Relaxed point defects in CuAsTe (Pnma)

Each is one defect in a periodic cell, named by the atoms that it adds and removes. Nearby atoms may have rearranged, and its site needn't be the most stable one. Unless it was free, the lattice is the bulk crystal's, which may come from another functional.

One Cu vacancy (As16Cu15Te16), relaxed in r2SCAN:
47
Lattice="0 8.4208 -5.7041 0 -16.8415 0 -12.3451 0 0" pbc="T T T"
Cu -10.276 -7.3 -5.127
Cu -10.275 -3.169 -5.128
As -5.927 -7.284 -5.036
Te -1.996 -7.346 -4.955
As -5.929 -3.182 -5.035
Te -1.997 -3.122 -4.956
Cu -10.224 1.079 -5.021
As -5.957 1.056 -5.002
Cu -10.223 5.295 -5.023
As -5.956 5.317 -5.003
Te -1.99 1.081 -4.945
Te -1.989 5.292 -4.946
As -12.084 -11.553 -3.576
As -12.075 -7.328 -3.608
Te -8.167 -7.346 -3.647
As -12.075 -3.141 -3.61
Te -8.168 -3.121 -3.646
As -12.085 1.085 -3.575
Te -8.121 1.218 -3.569
Te -8.121 5.157 -3.57
Cu -4.122 -11.552 -3.528
Cu -4.123 -7.335 -3.52
Cu -4.124 -3.132 -3.521
Cu -4.122 1.085 -3.528
Cu -8.154 -9.497 -2.29
Cu -8.154 -0.969 -2.289
As -0.148 -9.439 -2.152
Cu -8.153 -5.234 -2.232
As -0.149 -5.233 -2.153
As -0.149 -1.031 -2.153
Te -4.158 -13.654 -2.097
As -0.188 -13.654 -2.119
Te -4.103 -9.446 -2.108
Te -4.093 -5.233 -2.096
Te -4.105 -1.021 -2.109
Te -10.239 -13.656 -0.893
As -6.456 -13.654 -0.804
As -6.36 -9.476 -0.755
Te -10.242 -9.429 -0.777
Te -10.255 -5.234 -0.763
Te -10.244 -1.038 -0.777
As -6.36 -0.993 -0.754
Cu -2.031 -13.655 -0.651
Cu -1.974 -9.438 -0.671
As -6.341 -5.234 -0.732
Cu -1.966 -5.234 -0.66
Cu -1.975 -1.031 -0.673
